Relaxed structures from a DFT study of TaN (P-6m2); WC-type structure, in biaxial tension in (11-20)

They can include metastable forms, forms that only their symmetry keeps from distorting, and reference structures, such as a clean host or a free molecule. Many lattices were held, and may come from another functional.

The crystal (TaN), relaxed in r2SCAN with its biaxial tensile strain held at 0.8% and its other strains free:
{"group": "Amm2", "cell": {"a": 2.908, "b": 2.924, "c": 5.126}, "sites": [["N", "2b", 0.5, 0, 0.6668], ["Ta", "2a", 0, 0, 0.9999]]}

The crystal (TaN), relaxed in r2SCAN with its biaxial tensile strain held at 2% and its other strains free:
{"group": "Amm2", "cell": {"a": 2.942, "b": 2.907, "c": 5.187}, "sites": [["N", "2b", 0.5, 0, 0.6667], ["Ta", "2a", 0, 0, 0]]}

The crystal (TaN), relaxed in r2SCAN with its biaxial tensile strain held at 4% and its other strains free:
{"group": "Amm2", "cell": {"a": 3.0, "b": 2.885, "c": 5.288}, "sites": [["N", "2b", 0.5, 0, 0.6659], ["Ta", "2a", 0, 0, 0.0007]]}

The crystal (TaN), relaxed in r2SCAN with its biaxial tensile strain held at 6% and its other strains free:
{"group": "Amm2", "cell": {"a": 3.058, "b": 2.866, "c": 5.39}, "sites": [["N", "2b", 0.5, 0, 0.6643], ["Ta", "2a", 0, 0, 0.0023]]}

The crystal (TaN), relaxed in r2SCAN with its biaxial tensile strain held at 8% and its other strains free:
{"group": "Amm2", "cell": {"a": 3.115, "b": 2.847, "c": 5.492}, "sites": [["N", "2b", 0.5, 0, 0.6613], ["Ta", "2a", 0, 0, 0.0053]]}

The crystal (TaN), relaxed in r2SCAN with its biaxial tensile strain held at 10% and its other strains free:
{"group": "Amm2", "cell": {"a": 3.173, "b": 2.829, "c": 5.594}, "sites": [["N", "2b", 0.5, 0, 0.6572], ["Ta", "2a", 0, 0, 0.0095]]}

The crystal (TaN), relaxed in r2SCAN with its biaxial tensile strain held at 14% and its other strains free:
{"group": "Amm2", "cell": {"a": 3.288, "b": 2.794, "c": 5.797}, "sites": [["N", "2b", 0.5, 0, 0.6437], ["Ta", "2a", 0, 0, 0.023]]}

The crystal (TaN), relaxed in r2SCAN with its biaxial tensile strain held at 16% and its other strains free:
{"group": "Amm2", "cell": {"a": 3.346, "b": 2.762, "c": 5.899}, "sites": [["N", "2b", 0.5, 0, 0.5985], ["Ta", "2a", 0, 0, 0.0681]]}

The crystal (TaN), relaxed in r2SCAN with its biaxial tensile strain held at 12% and its other strains free:
{"group": "Amm2", "cell": {"a": 3.231, "b": 2.811, "c": 5.695}, "sites": [["N", "2b", 0.5, 0, 0.6512], ["Ta", "2a", 0, 0, 0.0155]]}

The crystal (TaN), relaxed in PBEsol with its biaxial tensile strain held at 0.8% and its other strains free:
{"group": "Amm2", "cell": {"a": 2.895, "b": 2.912, "c": 5.107}, "sites": [["N", "2b", 0.5, 0, 0.6669], ["Ta", "2a", 0, 0, 0.9998]]}

The crystal (TaN), relaxed in PBEsol with its biaxial tensile strain held at 2% and its other strains free:
{"group": "Amm2", "cell": {"a": 2.929, "b": 2.895, "c": 5.168}, "sites": [["N", "2b", 0.5, 0, 0.6669], ["Ta", "2a", 0, 0, 0.9998]]}

The crystal (TaN), relaxed in PBEsol with its biaxial tensile strain held at 4% and its other strains free:
{"group": "Amm2", "cell": {"a": 2.987, "b": 2.872, "c": 5.269}, "sites": [["N", "2b", 0.5, 0, 0.6662], ["Ta", "2a", 0, 0, 0.0004]]}

The crystal (TaN), relaxed in PBEsol with its biaxial tensile strain held at 6% and its other strains free:
{"group": "Amm2", "cell": {"a": 3.044, "b": 2.852, "c": 5.37}, "sites": [["N", "2b", 0.5, 0, 0.665], ["Ta", "2a", 0, 0, 0.0016]]}

The crystal (TaN), relaxed in PBEsol with its biaxial tensile strain held at 8% and its other strains free:
{"group": "Amm2", "cell": {"a": 3.102, "b": 2.834, "c": 5.472}, "sites": [["N", "2b", 0.5, 0, 0.6623], ["Ta", "2a", 0, 0, 0.0044]]}

The crystal (TaN), relaxed in PBEsol with its biaxial tensile strain held at 10% and its other strains free:
{"group": "Amm2", "cell": {"a": 3.159, "b": 2.818, "c": 5.573}, "sites": [["N", "2b", 0.5, 0, 0.6584], ["Ta", "2a", 0, 0, 0.0083]]}

The crystal (TaN), relaxed in PBEsol with its biaxial tensile strain held at 14% and its other strains free:
{"group": "Amm2", "cell": {"a": 3.274, "b": 2.784, "c": 5.776}, "sites": [["N", "2b", 0.5, 0, 0.6452], ["Ta", "2a", 0, 0, 0.0215]]}

The crystal (TaN), relaxed in PBEsol with its biaxial tensile strain held at 16% and its other strains free:
{"group": "Amm2", "cell": {"a": 3.332, "b": 2.754, "c": 5.877}, "sites": [["N", "2b", 0.5, 0, 0.5997], ["Ta", "2a", 0, 0, 0.067]]}

The crystal (TaN), relaxed in PBEsol with its biaxial tensile strain held at 12% and its other strains free:
{"group": "Amm2", "cell": {"a": 3.217, "b": 2.8, "c": 5.674}, "sites": [["N", "2b", 0.5, 0, 0.6524], ["Ta", "2a", 0, 0, 0.0142]]}

The crystal (TaN), relaxed in RPBE with its biaxial tensile strain held at 0.8% and its other strains free:
{"group": "Amm2", "cell": {"a": 2.936, "b": 2.952, "c": 5.175}, "sites": [["N", "2b", 0.5, 0, 0.6667], ["Ta", "2a", 0, 0, 0.9999]]}

The crystal (TaN), relaxed in RPBE with its biaxial tensile strain held at 2% and its other strains free:
{"group": "Amm2", "cell": {"a": 2.971, "b": 2.935, "c": 5.236}, "sites": [["N", "2b", 0.5, 0, 0.6666], ["Ta", "2a", 0, 0, 0.0001]]}

The crystal (TaN), relaxed in RPBE with its biaxial tensile strain held at 4% and its other strains free:
{"group": "Amm2", "cell": {"a": 3.029, "b": 2.913, "c": 5.339}, "sites": [["N", "2b", 0.5, 0, 0.6658], ["Ta", "2a", 0, 0, 0.0009]]}

The crystal (TaN), relaxed in RPBE with its biaxial tensile strain held at 6% and its other strains free:
{"group": "Amm2", "cell": {"a": 3.088, "b": 2.893, "c": 5.442}, "sites": [["N", "2b", 0.5, 0, 0.664], ["Ta", "2a", 0, 0, 0.0026]]}

The crystal (TaN), relaxed in RPBE with its biaxial tensile strain held at 8% and its other strains free:
{"group": "Amm2", "cell": {"a": 3.146, "b": 2.876, "c": 5.544}, "sites": [["N", "2b", 0.5, 0, 0.661], ["Ta", "2a", 0, 0, 0.0057]]}

The crystal (TaN), relaxed in RPBE with its biaxial tensile strain held at 10% and its other strains free:
{"group": "Amm2", "cell": {"a": 3.204, "b": 2.859, "c": 5.647}, "sites": [["N", "2b", 0.5, 0, 0.6566], ["Ta", "2a", 0, 0, 0.0101]]}

The crystal (TaN), relaxed in RPBE with its biaxial tensile strain held at 14% and its other strains free:
{"group": "Amm2", "cell": {"a": 3.321, "b": 2.821, "c": 5.852}, "sites": [["N", "2b", 0.5, 0, 0.6401], ["Ta", "2a", 0, 0, 0.0266]]}

The crystal (TaN), relaxed in RPBE with its biaxial tensile strain held at 13% and its other strains free:
{"group": "Amm2", "cell": {"a": 3.291, "b": 2.831, "c": 5.801}, "sites": [["N", "2b", 0.5, 0, 0.6462], ["Ta", "2a", 0, 0, 0.0205]]}

The crystal (TaN), relaxed in RPBE with its biaxial tensile strain held at 12% and its other strains free:
{"group": "Amm2", "cell": {"a": 3.262, "b": 2.839, "c": 5.75}, "sites": [["N", "2b", 0.5, 0, 0.6498], ["Ta", "2a", 0, 0, 0.0169]]}
